Relaxed structures: amorphous Hf80Zr11Mg9 oxynitride with 35% N

A learned potential made each cell by melting and quenching, and DFT then relaxed it at 0 K.

A cell of the glass, with its volume free (Hf31Mg4N22O41Zr4), relaxed in r2SCAN+rVV10:
102
Lattice="10.8224 0 0 0 10.8224 0 0 0 10.8224" pbc="T T T"
Zr 0.362 0.947 0.041
O 3.418 2.922 0.35
Mg 3.066 10.067 0.417
O 5.097 4.972 0.507
Hf 6.774 6.328 0.625
Hf 9.336 4.143 0.724
O 2.349 5.462 0.741
O 2.536 8.109 0.736
Zr 7.945 1.19 0.803
Hf 5.979 9.443 0.757
O 0.417 2.884 1.033
Hf 0.838 7.024 0.996
N 5.101 7.534 0.963
O 1.582 0.048 1.419
O 7.652 8.245 1.469
N 10.173 8.328 1.784
Hf 3.767 4.091 1.91
O 10.566 5.457 1.945
N 9.631 0.267 2.014
O 4.311 9.915 1.983
N 6.799 0.005 2.114
N 8.412 2.809 2.077
N 7.938 5.487 2.101
O 5.319 2.936 2.629
Hf 3.655 7.932 2.561
O 3.906 5.897 2.856
Hf 9.128 6.929 3.031
O 1.578 7.058 3.021
Hf 8.268 9.801 2.963
Hf 0.587 10.048 2.985
Mg 5.062 0.744 3.062
Hf 7.001 3.926 3.213
N 2.574 3.719 3.58
Hf 9.432 1.931 3.706
Hf 0.861 5.075 3.702
O 2.434 9.242 3.872
O 5.948 5.426 4.131
N 0.404 0.868 4.276
O 4.738 8.06 4.266
O 3.41 0.833 4.36
O 10.66 3.461 4.399
N 7.893 8.134 4.383
O 8.528 0.255 4.664
Hf 1.989 2.118 4.698
Hf 3.989 5.033 4.725
N 10.106 6.162 4.688
N 10.644 8.992 4.662
O 5.766 10.642 4.709
N 7.964 3.184 4.886
Hf 1.469 7.779 5.139
O 2.102 5.806 5.16
Hf 6.34 7.131 5.181
Hf 3.973 9.862 5.297
O 4.877 3.355 5.716
Hf 9.294 4.682 5.915
Hf 7.177 10.114 6.041
Hf 10.395 10.613 5.954
Mg 9.448 7.796 6.09
O 2.998 8.391 6.283
O 7.213 5.743 6.362
O 2.369 2.564 6.615
Hf 6.707 2.87 6.637
O 4.301 5.805 6.56
O 5.887 8.581 6.614
N 0.103 4.4 7.094
O 0.589 7.663 7.1
N 8.921 9.586 7.078
O 1.214 10.428 7.124
O 9.869 1.388 7.195
O 4.051 10.707 7.251
N 6.923 0.882 7.394
Hf 3.855 3.937 7.517
Mg 4.304 7.555 7.541
O 8.294 3.762 7.635
O 9.123 6.357 7.589
Hf 2.413 1.062 8.058
N 5.815 4.012 8.209
Hf 0.076 6.033 8.333
Zr 10.182 2.996 8.413
Hf 7.27 5.603 8.447
Zr 8.698 0.189 8.653
N 4.143 2.107 8.713
Hf 1.228 8.917 8.689
Hf 5.359 0.459 8.758
O 2.907 7.779 8.949
O 2.977 4.881 9.105
O 5.503 6.602 9.122
N 1.142 2.175 9.277
O 2.068 10.55 9.63
O 10.351 10.092 9.693
N 10.579 4.665 9.906
N 0.14 7.579 9.923
O 8.033 7.027 9.987
N 9.251 1.843 10.089
Hf 5.328 3.318 10.081
O 4.713 9.972 10.102
N 7.621 10.095 10.186
O 6.228 1.636 10.432
Hf 1.629 3.796 10.439
O 7.488 4.521 10.353
Hf 3.804 6.637 10.359
Hf 9.155 8.584 10.672

A cell of the glass, with its volume free (Hf31Mg3N22O40Zr4), relaxed in r2SCAN+rVV10:
100
Lattice="10.8715 0 0 0 10.8715 0 0 0 10.8715" pbc="T T T"
N 5.211 4 0.089
Hf 2.766 7.832 0.094
Mg 3.536 2.662 0.239
O 7.817 4.287 0.21
O 1.05 1.294 0.28
O 9.468 2.004 0.416
O 10.441 4.596 0.608
N 7.759 9.696 0.674
O 6.727 6.49 0.865
O 2.042 3.632 1.025
O 4.773 8.734 1.013
Hf 8.8 5.98 1.086
Hf 9.768 9.079 1.265
Hf 1.985 0.064 1.437
N 3.905 0.794 1.383
N 2.162 6.316 1.404
Hf 7.91 0.847 1.628
Hf 0.213 2.696 1.626
O 1.154 9.061 1.682
Hf 6.289 4.295 1.85
Hf 6.575 8.446 1.903
O 6.457 2.337 2.329
N 8.838 7.632 2.333
Hf 2.511 4.793 2.666
N 9.376 10.556 2.685
O 4.647 5.041 2.79
N 6.497 10.457 2.849
O 8.135 4.992 2.911
N 1.16 1.316 2.977
O 9.368 2.398 2.972
Hf 4.974 0.952 3.112
Mg 1.956 7.821 3.134
O 0.574 4.087 3.174
N 6.418 7.456 3.726
O 3.734 2.54 3.805
Hf 10.237 0.853 4.006
O 3.718 8.171 4.004
Hf 8.357 7.006 4.216
Hf 9.568 3.954 4.33
O 2.459 5.993 4.287
O 3.548 10.794 4.296
Hf 4.793 6.476 4.426
O 10.077 5.839 4.727
O 0.843 8.231 4.746
Hf 7.395 10.272 4.7
Hf 2.227 1.313 4.806
O 5.924 1.207 5.12
O 0.696 0.032 5.359
O 5.435 4.679 5.393
N 8.611 8.714 5.401
O 8.765 0.706 5.464
Hf 4.777 2.87 5.589
Hf 0.898 6.398 5.632
O 8.001 3.576 5.675
N 10.611 2.908 5.814
Zr 4.048 9.14 5.764
O 7.682 6.243 6.039
Hf 10.547 9.214 6.076
N 6.115 9.608 6.13
N 2.781 2.683 6.311
N 4.938 7.207 6.414
Hf 8.833 2.216 6.947
N 1.882 5.347 7.043
O 10.573 7.339 7.026
Hf 7.083 7.911 6.983
Zr 6.751 4.786 7.1
O 2.64 8.304 7.062
N 3.788 10.863 7.195
Hf 5.821 0.341 7.356
Zr 0.984 3.565 7.406
N 5.47 2.467 7.522
Hf 3.492 6.487 7.809
O 7.815 0.697 7.983
N 0.26 9.729 7.981
Hf 3.383 2.04 8.171
O 4.944 4.965 8.231
Hf 2.262 9.947 8.309
N 7.848 3.542 8.439
O 8.404 8.654 8.384
O 1.715 1.046 8.485
O 10.177 2.179 8.512
O 7.002 6.413 8.5
Hf 10.478 8.008 8.942
O 10.797 4.657 8.985
O 5.952 9.994 9.084
O 2.423 3.591 9.277
Mg 0.098 0.651 9.493
Zr 6.239 2.741 9.629
N 1.411 7.111 9.599
Hf 7.979 10.221 9.57
N 4.158 7.058 9.704
O 4.521 1.482 9.791
Hf 9.356 3.514 9.877
Hf 5.705 5.892 9.961
O 9.997 9.935 10.225
N 2.806 9.894 10.327
Hf 1.347 5.133 10.413
O 7.061 1.159 10.619
O 9.641 7.299 10.721
Hf 4.718 10.43 10.744

A cell of the glass, with its volume free (Hf31Mg3N22O42Zr5), relaxed in r2SCAN+rVV10:
103
Lattice="10.9351 0 0 0 10.9351 0 0 0 10.9351" pbc="T T T"
O 0.633 0.299 0.003
Hf 5.988 4.182 0.018
O 2.287 6.612 0.047
Hf 5.287 1.253 0.11
Hf 4.276 6.897 0.139
N 9.944 2.413 0.162
N 1.84 3.159 0.221
O 8.055 4.916 0.251
O 0.126 5.326 0.547
Hf 8.473 1.028 0.577
O 6.532 10.877 1
N 3.555 0.513 1.138
O 4.723 2.979 1.141
O 5.824 5.893 1.071
Hf 8.178 6.758 1.104
Hf 0.616 7.26 1.09
O 9.203 10.207 1.529
Hf 0.13 3.51 1.575
N 6.778 8.411 1.623
O 9.775 7.523 1.848
N 1.642 9.136 1.79
Hf 2.897 2.335 1.927
Zr 3.746 9.592 1.887
Hf 0.178 10.638 1.965
O 3.888 7.267 2.228
N 0.808 1.617 2.597
O 2.006 4.161 2.65
O 8.131 1.131 2.788
Hf 7.463 10.117 2.822
O 9.913 4.291 3.048
O 7.682 6 2.976
Zr 5.909 6.901 2.991
O 1.132 6.693 3.097
Hf 2.952 5.673 3.496
Mg 8.081 4.278 3.743
O 3.963 2.186 3.778
O 3.144 9.81 3.912
N 4.957 5.396 3.979
Hf 1.49 8.592 4.035
N 0.005 10.086 4.024
N 5.886 10.791 4.203
Hf 0.197 1.339 4.598
Zr 10.67 5.349 4.649
O 8.089 9.269 4.623
O 5.618 7.975 4.663
Mg 7.611 1.25 4.792
Zr 3.936 0.431 4.94
N 7.019 3.131 5.044
Hf 5.009 3.546 4.973
O 2.797 7.09 5.056
O 0.284 3.295 5.159
O 3.031 4.477 5.224
O 10.749 7.444 5.239
O 9.43 0.874 5.623
O 8.933 5.061 5.562
Hf 9.843 9.201 5.631
N 1.862 1.09 5.763
Hf 4.713 6.635 5.894
Hf 6.351 9.576 5.863
O 1.466 9.109 6.059
Hf 1.994 3.26 6.377
O 0.882 5.354 6.355
N 4.218 2.45 6.648
N 5.656 4.985 6.665
O 7.325 0.103 6.793
Hf 7.574 4.1 6.774
N 4.418 10.266 6.766
Zr 1.621 7.269 7.044
O 5.878 7.937 7.145
Hf 1.345 10.751 7.332
O 8.55 8.053 7.461
N 10.345 9.937 7.517
O 3.556 6.946 7.612
Hf 8.996 0.703 7.743
Mg 10.522 5.23 7.813
O 0.052 1.458 7.944
O 8.3 2.636 8.023
Hf 4.285 0.959 8.094
Hf 4.46 4.096 8.242
O 8.669 5.297 8.24
N 2.391 3.912 8.266
Hf 7.259 6.854 8.478
Hf 4.331 8.781 8.468
O 2.214 8.974 8.466
O 0.713 6.545 8.663
N 2.46 0.589 8.98
O 6.475 4.637 9.039
O 10.807 3.896 9.199
Hf 9.599 8.906 9.178
O 4.884 2.458 9.389
O 5.386 10.657 9.433
N 5.655 7.663 9.64
N 8.479 10.591 9.679
Hf 0.851 1.979 9.77
Hf 8.785 3.675 9.803
Hf 1.696 4.919 9.978
O 4.096 5.041 10.096
N 8.195 7.711 10.136
O 0.256 8.612 10.438
Hf 1.979 9.812 10.359
Hf 6.753 9.244 10.577
N 7.14 2.417 10.842
N 3.817 8.95 10.791

A cell of the glass, with its volume free (Hf31Mg4N22O41Zr4), relaxed in r2SCAN+rVV10:
102
Lattice="10.8944 0 0 0 10.8944 0 0 0 10.8944" pbc="T T T"
N 2.026 1.026 0.231
Hf 5.783 0.161 0.372
Hf 3.519 2.448 0.527
O 2.359 5.933 0.46
O 5.245 6.408 0.524
N 1.532 8.855 0.473
O 4.342 9.653 0.72
N 7.359 1.401 0.975
N 10.246 2.481 0.953
N 5.528 3.754 1.023
O 7.168 9.016 1.006
O 7.944 6.214 1.108
Hf 0.593 7.074 1.082
Zr 9.444 4.357 1.162
Hf 9.175 0.806 1.597
Hf 2.396 10.299 1.569
O 4.794 1.12 2.101
O 2.767 3.437 2.154
O 0.203 4.803 2.227
Mg 0.821 2.872 2.329
Hf 6.181 5.572 2.302
Hf 6.434 2.548 2.479
Hf 3.036 5.522 2.463
O 10.045 7.195 2.549
Hf 8.269 7.955 2.497
O 8.136 3.736 2.693
N 1.69 6.916 2.935
O 8.794 9.938 2.916
O 1.698 1.212 3.012
N 4.611 6.591 3.106
O 0.924 9.685 3.074
O 3.497 9.697 3.441
O 9.599 1.34 3.625
O 5.649 4.033 3.729
N 7.189 6.769 3.811
Hf 4.887 0.159 3.906
Mg 2.616 2.643 4.176
Zr 0.373 5.613 4.181
Hf 0.418 0.29 4.312
N 6.847 1.53 4.334
Hf 2.067 8.394 4.286
N 6.257 9.563 4.27
O 0.168 3.392 4.359
O 2.453 4.777 4.352
Hf 9.032 3.157 4.625
Hf 5.402 7.716 4.644
O 9.356 5.196 4.702
Hf 7.949 10.677 4.682
O 4.145 1.676 4.943
O 0.468 7.477 5.254
O 1.405 1.569 5.6
Hf 5.698 3.036 5.564
O 1.541 9.922 5.711
Hf 7.933 6.149 5.77
N 3.408 7.524 5.781
N 9.815 10.568 5.773
O 7.468 4.004 6.032
N 8.644 8.001 6.183
O 0.893 5.048 6.317
Hf 2.874 5.581 6.288
O 4.275 4.231 6.394
O 6.2 6.995 6.42
N 9.57 2.463 6.527
Zr 10.47 8.777 6.576
Hf 0.644 3.13 6.759
O 7.3 10.763 6.851
O 5.211 9.357 7.033
Hf 1.88 0.427 7.263
O 5.481 2.103 7.35
Hf 7.131 8.63 7.482
Hf 9.145 0.635 7.56
O 2.316 2.343 7.723
Hf 3.406 8.513 7.673
O 8.774 5.691 7.904
Hf 5.462 0.282 8.105
Hf 8.887 3.674 8.14
O 1.292 8.689 8.076
Mg 3.993 3.198 8.199
O 3.461 10.572 8.194
O 2.601 5.592 8.311
O 9.131 9.521 8.295
N 0.239 0.415 8.421
O 7.972 1.969 8.779
N 10.813 3.378 8.786
O 5.342 4.407 9.12
N 4.208 7.567 9.199
N 7.24 7.682 9.369
N 6.477 10.135 9.54
Mg 1.179 4.806 9.601
Hf 0.402 9.412 9.83
Hf 8.677 6.378 9.873
N 4.977 1.552 10.028
Hf 3.94 5.65 9.965
Hf 0.305 1.668 10.145
O 2.891 3.716 10.067
Zr 6.447 3.102 10.169
O 8.257 4.272 10.173
Hf 8.373 9.434 10.26
N 9.915 8.002 10.465
Hf 5.523 8.179 10.571
O 10.566 5.563 10.712
N 9.908 10.824 10.783

A cell of the glass, with its volume free (Hf31Mg3N22O40Zr4), relaxed in r2SCAN+rVV10:
100
Lattice="10.7041 0 0 0 10.7041 0 0 0 10.7041" pbc="T T T"
Hf 0.936 0.355 0.058
Hf 8.953 4.857 0.081
O 7.904 8.453 0.156
Hf 5.726 3.569 0.285
Hf 2.315 4.033 0.316
O 8.318 0.505 0.474
N 0.977 2.408 0.544
O 7.913 3.111 0.62
O 10.101 6.492 0.644
Zr 4.111 8.59 0.682
N 5.715 1.325 0.833
O 7.338 5.824 1.035
O 2.844 0.206 1.069
O 3.728 2.785 1.083
O 1.762 5.664 1.488
Hf 9.148 9.405 1.463
N 2.24 8.272 1.562
N 4.713 6.935 1.653
O 10.023 4.213 1.759
N 10.645 0.192 2.024
Hf 7.244 1.808 2.185
O 5.007 9.711 2.162
Hf 10.687 2.334 2.423
N 6.057 3.778 2.393
Hf 4.267 0.832 2.455
Hf 6.132 5.876 2.675
Hf 10.524 6.003 2.659
O 10.232 8.142 2.733
O 7.809 10.179 2.826
Hf 1.404 9.582 3.007
Hf 2.982 6.781 3.07
O 7.414 7.302 3.399
Mg 6.286 8.922 3.422
N 8.926 2.1 3.647
N 5.794 1.476 3.772
O 1.308 5.717 3.934
N 2.959 0.054 3.975
O 9.305 5.226 4.098
N 0.889 2.913 4.186
N 3.943 5.205 4.156
O 4.615 7.67 4.254
Hf 9.037 10.701 4.341
Hf 5.272 3.516 4.372
N 2.001 8.16 4.441
O 6.47 5.27 4.746
N 0.271 10.398 4.768
N 3.485 2.692 5.187
Zr 9.678 3.408 5.191
Hf 2.242 4.377 5.154
Hf 8.221 6.644 5.162
O 5.838 9.594 5.22
Zr 1.767 1.247 5.294
O 8.728 8.777 5.259
Hf 3.649 9.21 5.267
Hf 5.922 0.878 5.706
Hf 4.948 6.338 5.806
O 7.904 0.541 5.93
Hf 0.376 8.652 5.877
O 10.061 6.834 6.158
N 5.936 2.887 6.372
O 10.241 1.94 6.544
O 6.739 7.085 6.487
Mg 7.17 8.994 6.609
O 0.71 4.357 6.683
O 8.545 4.5 6.667
O 2.103 9.603 6.677
O 4.407 0.127 6.911
O 4.019 7.837 6.984
O 2.176 1.847 7.143
N 3.804 4.993 7.088
Hf 3.982 2.898 7.362
O 10.235 9.424 7.548
Hf 9.194 0.481 7.64
Hf 10.104 5.615 7.85
Hf 7.157 3.459 7.94
Hf 3.458 9.515 8.244
Zr 0.736 2.672 8.379
N 7.735 9.736 8.439
N 7.9 1.767 8.621
O 0.296 7.228 8.723
Hf 3.644 6.147 8.849
N 8.507 6.541 8.96
N 10.537 1.015 9.133
N 5.304 2.356 9.082
Hf 9.31 8.442 9.112
O 2.691 2.967 9.211
N 9.917 3.98 9.21
O 2.406 0.161 9.281
O 6.789 4.709 9.52
O 5.107 7.463 9.46
O 1.868 5.528 9.597
O 2.757 8.047 9.569
Hf 6.788 0.426 9.742
O 4.848 10.162 9.732
Hf 6.863 6.852 10.079
Hf 3.865 1.347 10.189
Mg 9.181 2.08 10.191
O 4.24 4.89 10.317
O 10.612 9.109 10.609
Hf 1.176 7.215 10.671

A cell of the glass, with its volume free (Hf31Mg4N22O41Zr4), relaxed in r2SCAN+rVV10:
102
Lattice="10.9323 0 0 0 10.9323 0 0 0 10.9323" pbc="T T T"
O 8.683 1.703 0.209
O 1.934 4.849 0.191
O 5.131 2.74 0.384
Hf 6.36 6.596 0.501
Hf 8.348 9.313 0.471
Hf 8.91 4.065 0.63
O 9.98 8.101 0.71
N 10.396 5.49 0.944
N 4.396 0.361 1.008
Zr 3.212 6.62 0.964
O 0.101 2.658 1.089
N 1.227 0.104 1.26
N 2.255 8.408 1.551
O 2.698 2.861 1.736
N 7.706 5.471 1.697
Hf 0.329 9.214 1.733
N 7.324 8.06 1.758
Hf 0.971 4.464 1.995
N 4.961 6.562 2.016
Hf 3.358 10.087 2.096
N 9.23 10.396 2.104
Zr 9.153 6.839 2.208
Hf 8.205 1.334 2.264
Hf 4.617 1.99 2.325
N 8.675 3.258 2.48
Hf 1.279 1.556 2.702
N 2.336 5.768 2.678
O 5.176 3.853 2.945
O 4.971 9.516 3.186
N 6.375 1.281 3.273
Hf 7.086 4.383 3.321
Hf 5.996 7.714 3.427
N 10.718 8.338 3.503
N 3.172 0.746 3.566
O 0.603 3.266 3.588
Mg 1.799 7.488 3.813
Hf 4.023 5.298 3.855
O 9.494 5.664 3.878
O 0.492 0.208 4.157
O 9.092 1.264 4.171
Hf 9.479 10.107 4.18
O 3.82 7.321 4.321
Mg 9.804 3.664 4.386
O 8.255 8.223 4.353
N 6.124 5.906 4.489
Hf 5.495 10.736 4.742
N 7.816 3.77 5.248
O 0.876 6.317 5.217
Hf 10.021 7.107 5.171
O 7.511 10.491 5.207
Hf 2.193 0.066 5.275
N 3.183 4.087 5.278
O 1.964 8.997 5.338
Hf 7.513 1.783 5.41
O 5.753 8.66 5.493
O 5.562 1.58 5.894
Hf 3.718 8.257 6.067
O 3.975 10.343 6.052
O 10.73 3.881 6.285
Hf 1.669 4.849 6.294
Hf 6.878 5.34 6.336
Hf 7.612 8.603 6.366
O 9.822 9.185 6.367
Mg 4.176 2.849 6.533
N 8.577 6.657 6.607
O 2.4 1.488 6.706
O 2.895 6.492 6.715
O 8.502 1.551 7.132
O 5.1 4.698 7.487
Hf 9.443 3.346 7.683
O 6.565 7.281 7.791
O 7.428 9.907 7.946
N 7.711 4.392 7.971
O 4.167 8.097 8.091
Hf 10.646 9.197 8.311
O 1.916 4.84 8.439
Hf 2.796 0.747 8.506
Hf 3.642 6.103 8.553
O 1.579 9.964 8.564
Hf 8.48 6.335 8.713
O 4.173 2.383 8.882
N 10.388 7.302 8.865
Hf 8.312 0.674 9.008
O 10.08 1.914 8.971
Hf 5.905 8.853 9.055
N 4.358 10.492 9.107
O 6.8 2.017 9.247
Hf 6.047 3.913 9.175
O 9.935 4.641 9.277
Mg 3.055 8.904 9.621
O 2.296 7.09 9.848
N 9.755 10.268 9.816
O 1.835 1.797 9.922
Hf 0.534 5.834 9.861
O 7.577 7.793 10.023
N 4.494 5.089 10.19
Hf 5.363 0.875 10.262
O 7.358 5.086 10.276
O 6.912 10.467 10.402
Zr 3.239 3.362 10.602
O 4.87 7.959 10.565
Zr 10.913 1.136 10.729
